Relaxed surfaces of PdZnSe2 (P42/mmc)

Miller indices refer to the conventional cell with roughly a = 3.9 Å, c = 12.2 Å. A slab's termination, or an adsorbate's site, needn't be the most stable one. Unless it was free, the lattice is the bulk crystal's, which may come from another functional.

A (001) slab (4 Pd, 8 Se and 4 Zn atoms), relaxed in r2SCAN:
16
Lattice="5.4532 0 0 0 5.4532 0 0 0 26.3573" pbc="T T F"
Se 1.149 1.577 8.546
Se 4.304 3.876 8.546
Zn 2.727 0 8.671
Pd 0 0 10.156
Pd 2.727 2.727 10.156
Se 1.334 1.393 11.724
Se 4.12 4.06 11.724
Zn 2.727 0 13.113
Zn 0 2.727 13.244
Se 4.06 1.334 14.633
Se 1.393 4.12 14.633
Pd 0 0 16.202
Pd 2.727 2.727 16.202
Zn 0 2.727 17.686
Se 3.876 1.149 17.812
Se 1.577 4.304 17.812

A (001) slab (2 Pd, 4 Se and 2 Zn atoms), relaxed in r2SCAN with the first 4 atoms held:
8
Lattice="3.856 0 0 0 3.856 0 0 0 24.7917" pbc="T T F"
Zn 1.928 1.928 10.159
Se 1.928 0 11.613
Pd 0 0 13.179
Se 1.928 0 14.744
Pd 0 0 7.329
Se 0 1.928 8.668
Zn 1.928 1.928 16.284
Se 0 1.928 17.664

A (100) slab (12 Pd, 24 Se and 12 Zn atoms), relaxed in r2SCAN with the first 16 atoms held:
48
Lattice="7.712 0 0 0 12.0773 0 0 0 23.9199" pbc="T T F"
Pd 0 0 10.996
Pd 3.856 0 10.996
Se 1.928 1.566 10.996
Se 5.784 1.566 10.996
Pd 0 6.039 10.996
Pd 3.856 6.039 10.996
Se 1.928 10.512 10.996
Se 5.784 10.512 10.996
Zn 1.928 3.019 12.924
Zn 5.784 3.019 12.924
Se 0 4.473 12.924
Se 3.856 4.473 12.924
Se 0 7.604 12.924
Se 3.856 7.604 12.924
Zn 1.928 9.058 12.924
Zn 5.784 9.058 12.924
Se 1.838 1.581 6.675
Se 5.694 1.581 6.675
Se 1.838 10.496 6.675
Se 5.694 10.496 6.675
Pd 3.764 0 6.942
Pd 7.62 0 6.942
Pd 1.95 6.039 8.664
Pd 5.806 6.039 8.664
Zn 1.38 2.36 8.789
Zn 5.236 2.36 8.789
Zn 1.38 9.718 8.789
Zn 5.236 9.718 8.789
Se 0.074 4.501 9.036
Se 3.93 4.501 9.036
Se 0.074 7.576 9.036
Se 3.93 7.576 9.036
Pd 0.005 0 14.785
Pd 3.861 0 14.785
Se 1.934 1.522 14.816
Se 5.79 1.522 14.816
Se 1.934 10.555 14.816
Se 5.79 10.555 14.816
Pd 0.004 6.039 14.912
Pd 3.86 6.039 14.912
Zn 1.937 3.416 16.192
Zn 5.793 3.416 16.192
Zn 1.937 8.661 16.192
Zn 5.793 8.661 16.192
Se 0.009 4.498 16.88
Se 3.865 4.498 16.88
Se 0.009 7.579 16.88
Se 3.865 7.579 16.88

A (104) slab (20 Pd, 40 Se and 20 Zn atoms), relaxed in r2SCAN:
80
Lattice="7.712 0 0 0 19.5897 0 0 0 26.2543" pbc="T T F"
Se 5.784 6.94 6.49
Se 1.928 6.958 6.491
Zn 1.911 5.23 7.966
Zn 5.77 5.224 7.991
Pd 3.87 7.636 7.982
Pd 7.7 7.636 7.983
Se 0.039 19.482 8.149
Se 3.827 19.482 8.145
Se 0.727 14.732 8.598
Se 3.138 14.735 8.599
Pd 0.481 17.117 8.637
Pd 3.384 17.119 8.637
Se 1.942 3.336 9.242
Se 5.798 3.306 9.235
Zn 5.787 0.482 9.318
Zn 1.933 0.682 9.307
Se 1.93 8.33 9.375
Se 5.786 8.406 9.384
Zn 1.932 10.564 10.059
Zn 5.788 10.665 10.079
Pd 0.009 4.317 10.508
Pd 3.878 4.317 10.507
Se 0.045 11.807 10.688
Se 3.819 11.806 10.687
Pd 0.251 14.275 10.944
Pd 3.618 14.275 10.943
Se 0.037 16.712 11.046
Se 3.842 16.712 11.043
Zn 5.792 7.661 11.749
Se 5.792 0.506 11.767
Se 1.936 0.553 11.765
Se 1.943 5.243 11.776
Se 5.799 5.256 11.776
Zn 1.936 7.657 11.771
Zn 5.795 17.702 12.08
Zn 1.94 17.762 12.091
Se 0.001 8.651 12.844
Se 3.87 8.651 12.845
Pd 0.005 1.364 13.102
Pd 3.867 1.364 13.102
Pd 0.02 11.159 13.102
Pd 3.85 11.159 13.102
Se 0.001 13.666 13.359
Se 3.87 13.666 13.358
Zn 1.94 4.555 14.113
Zn 5.795 4.615 14.123
Se 1.936 2.174 14.438
Se 5.792 2.221 14.436
Zn 1.936 14.66 14.432
Se 1.943 17.074 14.428
Se 5.799 17.061 14.427
Zn 5.792 14.656 14.455
Se 0.037 5.605 15.158
Se 3.842 5.605 15.16
Pd 0.251 8.042 15.259
Pd 3.618 8.042 15.26
Se 0.045 10.51 15.515
Se 3.819 10.511 15.516
Pd 0.009 18 15.696
Pd 3.878 18 15.696
Zn 5.788 11.653 16.124
Zn 1.932 11.753 16.144
Se 5.786 13.911 16.819
Se 1.93 13.987 16.829
Zn 1.933 2.046 16.896
Zn 5.787 2.245 16.885
Se 1.942 18.981 16.961
Se 5.798 19.011 16.968
Pd 0.481 5.2 17.567
Pd 3.384 5.198 17.566
Se 0.727 7.585 17.605
Se 3.138 7.582 17.605
Se 0.039 2.835 18.054
Se 3.827 2.835 18.058
Pd 3.87 14.681 18.221
Pd 7.7 14.681 18.221
Zn 1.911 17.087 18.237
Zn 5.77 17.093 18.212
Se 1.928 15.359 19.712
Se 5.784 15.377 19.714

A (101) slab (6 Pd, 12 Se and 6 Zn atoms), relaxed in r2SCAN with the first 8 atoms held:
24
Lattice="3.856 0 0 0 12.6779 0 0 0 24.3816" pbc="T T F"
Pd 0 4.58 10.813
Zn 1.928 1.117 11.732
Se 0 2.502 12.174
Se 1.928 8.841 12.174
Pd 0 10.332 12.65
Se 0 5.485 13.126
Se 1.928 11.824 13.126
Zn 1.928 6.87 13.568
Se 1.827 10.467 8.118
Se 3.848 4.026 8.168
Pd 1.903 5.595 8.736
Pd 3.763 11.915 8.851
Se 1.85 0.714 9.322
Zn 1.923 3.122 9.627
Se 3.85 6.884 9.642
Zn 1.481 8.981 9.866
Pd 3.853 3.391 14.482
Zn 1.927 12.544 15.512
Se 3.854 1.282 15.697
Se 1.933 7.82 15.794
Pd 0.004 9.285 16.278
Zn 1.936 5.551 16.509
Se 0.008 4.245 16.808
Se 1.931 10.694 17.029
